Relaxed structures from a DFT study of Fe on Si's site at the 90° Shockley partial in Si (Fd-3m)

They can include metastable forms and reference structures, such as a clean host or a free molecule. Learned potentials proposed many of the starting structures, and made any amorphous part.

The defect in the dipole's cell (FeSi575, charge -2, net moment 1.9 μB), relaxed in r2SCAN:
576
Lattice="18.8602 -18.9094 0.0129 21.0645 18.9094 -0.0214 0 0 15.3992" pbc="T T T"
Si 21.816 -15.348 0.01
Si 21.732 -12.99 0.01
Si 23.917 -12.157 0.012
Si 10.542 -9.878 0.008
Si 17.253 -9.852 0.008
Si 23.9 -9.814 0.013
Si 19.481 -9.057 0.011
Si 19.523 -6.696 0.015
Si 26.136 -6.691 0.015
Si 8.264 -5.882 0.004
Si 15.07 -5.905 0.006
Si 21.753 -5.897 0.015
Si 28.348 -5.937 0.038
Si 15.177 -3.539 0.009
Si 21.868 -3.54 0.02
Si 3.677 -2.755 0.008
Si 17.449 -2.762 0.013
Si 24.104 -2.74 0.018
Si 17.757 -0.414 0.022
Si 24.382 -0.392 0.012
Si 1.061 0.393 0.001
Si 19.993 0.396 0.01
Si 20.271 2.744 0.017
Si 26.967 2.727 0.021
Si 7.338 2.794 -0.001
Si 13.751 2.887 0.022
Si 29.273 3.441 0.048
Si 22.513 3.549 0.021
Si 15.963 3.593 0.014
Si 29.337 5.833 0.025
Si 16.022 5.928 0.013
Si 22.623 5.906 0.012
Si 31.586 6.626 -0.012
Si 18.234 6.7 0.008
Si 24.862 6.688 0.016
Si 18.254 9.046 0.004
Si 11.644 9.065 -0.007
Si 24.895 9.053 0.004
Si 13.854 9.816 0.025
Si 20.46 9.846 -0.002
Si 27.13 9.834 0.009
Si 13.831 12.147 0.05
Si 20.423 12.202 -0.013
Si 27.107 12.209 -0.006
Si 16.031 12.907 -0.008
Si 22.631 12.996 -0.014
Si 28.413 -3.597 0.063
Si 30.625 -2.886 0.138
Si 3.333 -0.397 0.064
Si 7.628 0.43 0.066
Si 13.36 0.603 0.269
Si 31.01 -0.613 0.631
Si 11.143 0.613 1.258
Si 33.256 -0.601 1.594
Si 11.729 -3.43 1.805
Si 37.638 0.384 1.833
Si 10.581 2.865 1.761
Si 16.289 -16.161 1.908
Si 18.496 -15.356 1.923
Si 18.406 -12.998 1.927
Si 25.021 -12.956 1.923
Si 13.879 -12.27 1.924
Si 20.616 -12.202 1.932
Si 13.887 -9.875 1.922
Si 20.592 -9.845 1.934
Si 27.187 -9.816 1.914
Si 16.126 -9.071 1.935
Si 29.408 -9.098 1.934
Si 9.43 -9.045 1.935
Si 22.801 -9.04 1.939
Si 29.406 -6.779 1.947
Si 16.169 -6.695 1.941
Si 22.835 -6.689 1.942
Si 9.439 -6.64 1.925
Si 18.416 -5.912 1.941
Si 25.05 -5.904 1.939
Si 11.69 -5.829 1.866
Si 25.143 -3.551 1.949
Si 4.836 -3.531 1.938
Si 18.528 -3.549 1.949
Si 33.736 -2.885 1.893
Si 20.778 -2.751 1.944
Si 14.066 -2.708 1.913
Si 21.031 -0.398 1.95
Si 23.28 0.407 1.93
Si 16.979 2.745 1.945
Si 4.068 2.763 1.925
Si 23.605 2.753 1.949
Si 32.699 3.362 1.902
Si 19.204 3.539 1.946
Si 6.221 3.61 1.902
Si 12.717 3.724 1.926
Si 32.703 5.782 1.905
Si 19.306 5.893 1.935
Si 25.976 5.89 1.943
Si 12.738 6.032 1.934
Si 14.957 6.725 1.938
Si 21.527 6.697 1.937
Si 8.34 6.77 1.865
Si 28.263 9.037 1.936
Si 14.96 9.051 1.944
Si 21.561 9.056 1.927
Si 17.162 9.827 1.932
Si 23.784 9.851 1.926
Si 17.126 12.166 1.925
Si 23.758 12.215 1.916
Si 19.31 12.987 1.911
Si 25.982 13.012 1.919
Si 19.211 15.34 1.893
Si 21.394 16.145 1.898
Si 21.033 18.499 1.88
Si 31.602 -6.022 2.015
Si 27.359 -2.78 1.976
Si 7.061 -2.704 1.95
Si 14.545 -0.38 2.015
Si 27.551 -0.416 1.962
Si 4.468 0.415 1.985
Si 16.765 0.392 1.973
Si 30.347 2.629 2.015
Si 25.883 3.523 1.96
Si 28.237 6.642 1.963
Si 31.579 -3.7 2.078
Si 6.785 -0.337 2.1
Si 29.754 0.323 2.336
Si 11.246 -0.345 3.468
Si 34.239 0.327 3.602
Si 36.549 -0.421 3.737
Si 9.467 3.684 3.696
Si 19.629 -16.148 3.849
Si 15.052 -13.021 3.844
Si 26.088 -9.066 3.847
Si 12.775 -9.038 3.84
Si 12.797 -6.639 3.822
Si 34.811 -3.607 3.844
Si 8.317 -3.387 3.849
Si 10.668 -2.651 3.753
Si 3.312 -0.403 3.848
Si 1.07 0.4 3.807
Si 33.967 2.692 3.797
Si 13.693 2.778 3.834
Si 36.191 3.521 3.812
Si 9.449 6.009 3.768
Si 31.6 6.628 3.842
Si 20.45 9.836 3.85
Si 20.417 12.194 3.836
Si 27.149 12.258 3.842
Si 16.022 12.955 3.844
Si 22.622 12.99 3.837
Si 22.521 15.347 3.823
Si 18.104 16.144 3.813
Si 21.818 -15.344 3.859
Si 21.725 -12.993 3.858
Si 17.276 -12.22 3.852
Si 23.919 -12.193 3.858
Si 10.546 -9.877 3.855
Si 17.258 -9.855 3.856
Si 23.887 -9.849 3.86
Si 19.483 -9.063 3.86
Si 19.522 -6.702 3.863
Si 26.094 -6.737 3.863
Si 28.31 -6.036 3.866
Si 15.058 -5.877 3.865
Si 21.746 -5.902 3.868
Si 8.327 -5.803 3.858
Si 28.327 -3.728 3.882
Si 15.139 -3.502 3.875
Si 21.853 -3.547 3.87
Si 3.656 -2.761 3.851
Si 24.078 -2.753 3.873
Si 17.432 -2.75 3.878
Si 17.732 -0.402 3.943
Si 24.285 -0.398 3.875
Si 13.446 0.419 3.909
Si 19.994 0.394 3.91
Si 26.498 0.376 3.865
Si 20.277 2.743 3.873
Si 26.974 2.706 3.901
Si 7.291 2.895 3.854
Si 15.913 3.54 3.866
Si 22.518 3.548 3.874
Si 29.348 5.823 3.908
Si 16.001 5.891 3.863
Si 22.63 5.909 3.862
Si 18.218 6.673 3.86
Si 24.871 6.7 3.863
Si 11.645 6.769 3.857
Si 18.247 9.022 3.851
Si 11.641 9.088 3.866
Si 24.911 9.072 3.851
Si 13.864 9.803 3.875
Si 27.151 9.867 3.854
Si 13.849 12.124 3.899
Si 30.467 -2.879 4.011
Si 29.309 3.425 3.967
Si 7.701 0.604 4.118
Si 29.886 -0.633 4.516
Si 9.907 0.606 5.122
Si 27.706 -0.606 5.594
Si 33.427 -0.43 5.643
Si 10.445 2.851 5.629
Si 11.72 -3.439 5.739
Si 37.684 0.392 5.662
Si 8.354 6.751 5.719
Si 19.22 15.344 5.739
Si 21.404 16.149 5.747
Si 21.089 18.511 5.716
Si 16.285 -16.159 5.764
Si 18.494 -15.36 5.777
Si 18.405 -13 5.782
Si 25.018 -12.941 5.797
Si 13.933 -12.213 5.772
Si 20.614 -12.208 5.786
Si 20.586 -9.851 5.788
Si 13.913 -9.837 5.765
Si 27.194 -9.824 5.768
Si 16.148 -9.053 5.78
Si 22.794 -9.055 5.787
Si 29.402 -9.063 5.801
Si 9.431 -9.049 5.782
Si 16.185 -6.686 5.782
Si 22.821 -6.708 5.794
Si 29.401 -6.74 5.812
Si 9.439 -6.648 5.78
Si 31.612 -6.015 5.83
Si 18.43 -5.908 5.79
Si 25.032 -5.935 5.792
Si 11.686 -5.836 5.761
Si 18.544 -3.55 5.795
Si 25.097 -3.598 5.803
Si 4.819 -3.543 5.77
Si 27.307 -2.892 5.796
Si 33.708 -2.797 5.751
Si 7.03 -2.705 5.764
Si 14.029 -2.702 5.825
Si 20.794 -2.75 5.803
Si 21.082 -0.402 5.825
Si 4.3 0.408 5.806
Si 23.319 0.406 5.831
Si 16.965 2.739 5.796
Si 4.067 2.774 5.775
Si 23.607 2.755 5.803
Si 19.198 3.53 5.794
Si 25.875 3.534 5.807
Si 32.847 3.501 5.762
Si 6.227 3.632 5.798
Si 12.661 3.579 5.761
Si 12.704 5.927 5.771
Si 19.305 5.887 5.785
Si 25.974 5.899 5.791
Si 32.777 5.875 5.761
Si 14.922 6.681 5.786
Si 21.526 6.691 5.785
Si 28.229 6.665 5.808
Si 14.945 9.019 5.795
Si 21.56 9.051 5.774
Si 28.26 9.051 5.783
Si 17.151 9.808 5.769
Si 23.782 9.844 5.775
Si 17.127 12.151 5.753
Si 23.752 12.208 5.762
Si 19.31 12.986 5.757
Si 25.973 13.003 5.762
Si 31.587 -3.694 5.873
Si 6.517 -0.371 5.875
Si 16.608 0.398 5.869
Si 30.623 2.679 5.866
Si 14.283 -0.342 5.957
Si 31.251 0.373 6.083
Si 9.812 -0.373 7.31
Si 34.515 0.37 7.544
Si 34.826 -3.642 7.643
Si 10.415 -2.681 7.595
Si 36.719 -0.413 7.622
Si 26.834 0.335 7.64
Si 9.463 3.678 7.59
Si 9.44 6.004 7.647
Si 19.625 -16.149 7.708
Si 21.816 -15.347 7.713
Si 15.064 -13.002 7.704
Si 21.732 -12.988 7.712
Si 17.286 -12.205 7.71
Si 23.918 -12.156 7.715
Si 10.55 -9.869 7.709
Si 17.263 -9.839 7.712
Si 23.9 -9.813 7.715
Si 12.785 -9.057 7.693
Si 19.489 -9.05 7.716
Si 26.109 -9.028 7.695
Si 12.819 -6.672 7.674
Si 19.53 -6.689 7.721
Si 26.137 -6.687 7.716
Si 8.264 -5.881 7.704
Si 15.075 -5.9 7.709
Si 21.76 -5.893 7.725
Si 28.35 -5.922 7.737
Si 8.19 -3.507 7.693
Si 15.182 -3.536 7.713
Si 21.876 -3.534 7.733
Si 3.678 -2.752 7.71
Si 17.456 -2.759 7.721
Si 24.115 -2.74 7.736
Si 17.77 -0.413 7.738
Si 24.501 -0.4 7.694
Si 1.06 0.396 7.713
Si 20.015 0.393 7.739
Si 20.275 2.742 7.723
Si 27.035 2.699 7.688
Si 34.003 2.701 7.691
Si 7.335 2.795 7.699
Si 13.748 2.886 7.722
Si 29.343 3.421 7.746
Si 22.518 3.544 7.726
Si 36.211 3.542 7.686
Si 15.96 3.593 7.715
Si 29.364 5.822 7.716
Si 16.021 5.928 7.713
Si 22.625 5.903 7.714
Si 31.607 6.64 7.689
Si 11.645 6.748 7.691
Si 18.232 6.699 7.705
Si 24.864 6.686 7.715
Si 18.255 9.044 7.697
Si 11.643 9.074 7.703
Si 24.896 9.052 7.703
Si 13.859 9.811 7.718
Si 20.459 9.849 7.696
Si 27.129 9.839 7.706
Si 13.843 12.14 7.738
Si 20.424 12.204 7.685
Si 27.106 12.213 7.692
Si 16.033 12.931 7.667
Si 22.631 13 7.687
Si 22.535 15.359 7.678
Si 18.114 16.133 7.659
Si 28.403 -3.578 7.751
Si 30.625 -2.874 7.833
Si 3.333 -0.394 7.77
Si 7.622 0.43 7.765
Si 13.355 0.603 7.969
Si 31.147 -0.613 8.221
Si 11.138 0.612 8.957
Si 33.319 -0.635 9.274
Si 11.727 -3.429 9.505
Si 10.579 2.865 9.461
Si 16.297 -16.157 9.631
Si 18.503 -15.351 9.635
Si 18.412 -12.992 9.635
Si 25.024 -12.95 9.626
Si 13.888 -12.261 9.628
Si 20.622 -12.195 9.637
Si 13.893 -9.868 9.625
Si 20.601 -9.837 9.638
Si 27.192 -9.803 9.618
Si 16.132 -9.065 9.639
Si 29.406 -9.069 9.642
Si 9.431 -9.043 9.635
Si 22.812 -9.028 9.643
Si 16.175 -6.689 9.645
Si 22.855 -6.676 9.649
Si 9.439 -6.639 9.625
Si 18.423 -5.906 9.647
Si 25.074 -5.883 9.647
Si 11.69 -5.828 9.567
Si 4.834 -3.53 9.639
Si 33.767 -2.916 9.577
Si 14.064 -2.707 9.614
Si 23.407 0.391 9.643
Si 37.669 0.39 9.596
Si 16.978 2.747 9.645
Si 23.635 2.745 9.638
Si 4.069 2.766 9.628
Si 32.715 3.377 9.612
Si 19.203 3.542 9.645
Si 25.916 3.497 9.631
Si 6.222 3.615 9.604
Si 12.715 3.724 9.626
Si 32.716 5.792 9.609
Si 19.305 5.896 9.634
Si 25.99 5.873 9.628
Si 12.737 6.033 9.635
Si 28.245 6.645 9.643
Si 14.955 6.728 9.637
Si 21.527 6.699 9.634
Si 8.342 6.78 9.569
Si 28.265 9.038 9.626
Si 14.958 9.055 9.643
Si 21.56 9.058 9.625
Si 17.161 9.828 9.619
Si 23.783 9.852 9.624
Si 17.126 12.166 9.604
Si 23.757 12.216 9.616
Si 19.311 12.985 9.61
Si 25.981 13.013 9.619
Si 19.211 15.336 9.591
Si 21.394 16.145 9.601
Si 21.054 18.501 9.612
Si 29.412 -6.741 9.658
Si 31.618 -6.027 9.696
Si 18.541 -3.543 9.657
Si 25.188 -3.531 9.662
Si 7.059 -2.703 9.651
Si 20.797 -2.745 9.658
Si 27.411 -2.75 9.692
Si 14.541 -0.38 9.715
Si 21.112 -0.398 9.66
Si 27.757 -0.411 9.681
Si 4.467 0.418 9.691
Si 16.759 0.394 9.675
Si 30.395 2.592 9.716
Si 31.606 -3.712 9.766
Si 6.784 -0.337 9.802
Si 30.012 0.23 10.038
Si 11.242 -0.345 11.166
Si 34.136 0.279 11.339
Si 9.468 3.685 11.395
Si 12.772 -9.039 11.541
Si 26.122 -9.008 11.55
Si 12.796 -6.639 11.523
Si 34.829 -3.663 11.526
Si 8.315 -3.388 11.549
Si 10.665 -2.652 11.453
Si 36.493 -0.442 11.452
Si 1.082 0.405 11.531
Si 33.931 2.653 11.516
Si 13.693 2.777 11.532
Si 36.163 3.503 11.524
Si 9.45 6.01 11.467
Si 31.596 6.629 11.539
Si 24.877 6.691 11.549
Si 18.243 9.03 11.547
Si 24.913 9.065 11.544
Si 20.449 9.837 11.549
Si 27.151 9.863 11.548
Si 20.414 12.192 11.538
Si 27.149 12.255 11.539
Si 16.029 12.918 11.534
Si 22.62 12.987 11.538
Si 22.516 15.343 11.527
Si 18.102 16.132 11.512
Si 19.638 -16.143 11.558
Si 21.826 -15.333 11.564
Si 15.039 -13.036 11.55
Si 21.739 -12.977 11.561
Si 17.267 -12.226 11.557
Si 23.934 -12.167 11.56
Si 10.546 -9.877 11.556
Si 17.257 -9.858 11.558
Si 23.917 -9.813 11.562
Si 19.486 -9.059 11.562
Si 19.534 -6.697 11.566
Si 26.166 -6.659 11.568
Si 15.056 -5.877 11.566
Si 21.763 -5.89 11.571
Si 28.384 -5.884 11.58
Si 8.325 -5.804 11.558
Si 15.137 -3.502 11.575
Si 21.89 -3.534 11.578
Si 28.521 -3.528 11.597
Si 3.652 -2.763 11.554
Si 17.429 -2.748 11.576
Si 24.128 -2.732 11.585
Si 3.319 -0.403 11.56
Si 17.74 -0.401 11.632
Si 24.454 -0.387 11.607
Si 13.44 0.419 11.606
Si 20.008 0.394 11.59
Si 26.739 0.372 11.637
Si 20.284 2.745 11.566
Si 26.995 2.724 11.591
Si 7.293 2.895 11.555
Si 15.911 3.545 11.564
Si 22.529 3.544 11.559
Si 29.297 3.453 11.625
Si 29.346 5.837 11.587
Si 15.999 5.897 11.563
Si 22.634 5.906 11.554
Si 18.215 6.68 11.557
Si 11.644 6.771 11.556
Si 11.64 9.092 11.564
Si 13.86 9.807 11.575
Si 13.842 12.127 11.602
Si 30.7 -2.625 11.667
Si 7.703 0.604 11.818
Fe 31.293 -0.398 11.907
Si 9.909 0.606 12.822
Si 33.162 -0.645 13.29
Si 10.447 2.851 13.328
Si 11.718 -3.439 13.438
Si 37.64 0.374 13.365
Si 8.355 6.754 13.416
Si 19.208 15.338 13.445
Si 21.394 16.145 13.45
Si 21.064 18.505 13.419
Si 16.274 -16.171 13.464
Si 18.486 -15.363 13.478
Si 18.404 -13.001 13.482
Si 25.021 -12.939 13.496
Si 13.889 -12.255 13.471
Si 20.617 -12.2 13.485
Si 13.893 -9.867 13.464
Si 20.598 -9.84 13.487
Si 27.197 -9.821 13.465
Si 9.428 -9.05 13.482
Si 16.132 -9.07 13.479
Si 29.4 -9.057 13.495
Si 22.811 -9.031 13.485
Si 16.177 -6.699 13.479
Si 22.857 -6.676 13.492
Si 29.404 -6.733 13.507
Si 9.437 -6.649 13.48
Si 31.605 -6.007 13.538
Si 18.423 -5.914 13.486
Si 25.078 -5.876 13.491
Si 11.683 -5.837 13.46
Si 18.541 -3.555 13.488
Si 4.819 -3.548 13.47
Si 25.202 -3.523 13.505
Si 33.768 -2.902 13.459
Si 27.44 -2.754 13.519
Si 7.03 -2.707 13.464
Si 14.026 -2.702 13.522
Si 20.792 -2.749 13.493
Si 21.084 -0.401 13.501
Si 4.312 0.409 13.509
Si 23.322 0.409 13.493
Si 30.448 2.61 13.543
Si 16.967 2.741 13.491
Si 4.074 2.775 13.475
Si 23.605 2.759 13.495
Si 32.735 3.405 13.459
Si 19.2 3.534 13.486
Si 25.869 3.541 13.496
Si 6.231 3.634 13.497
Si 12.663 3.578 13.459
Si 32.722 5.807 13.459
Si 12.706 5.925 13.466
Si 19.304 5.892 13.481
Si 25.969 5.903 13.487
Si 14.921 6.686 13.488
Si 21.529 6.69 13.479
Si 28.225 6.666 13.499
Si 14.94 9.025 13.498
Si 21.56 9.049 13.472
Si 28.258 9.05 13.48
Si 17.15 9.805 13.474
Si 23.784 9.838 13.47
Si 17.123 12.145 13.462
Si 23.753 12.203 13.46
Si 19.305 12.981 13.46
Si 25.974 12.997 13.462
Si 31.604 -3.685 13.551
Si 6.524 -0.372 13.577
Si 27.903 -0.432 13.563
Si 16.603 0.4 13.555
Si 14.28 -0.342 13.651
Si 30.326 0.207 13.838
Si 9.817 -0.373 15.01
Si 34.32 0.305 15.138
Si 10.416 -2.682 15.294
Si 36.591 -0.429 15.284
Si 9.465 3.676 15.288
Si 9.442 6.001 15.343
Si 19.626 -16.152 15.401
Si 15.041 -13.027 15.397
Si 17.267 -12.22 15.405
Si 12.776 -9.065 15.39
Si 26.107 -9.031 15.391
Si 12.815 -6.678 15.371
Si 34.827 -3.677 15.384
Si 8.191 -3.508 15.392
Si 26.648 0.38 15.379
Si 33.947 2.655 15.363
Si 36.168 3.513 15.372
Si 11.647 6.741 15.385
Si 22.533 15.355 15.376
Si 18.099 16.13 15.367
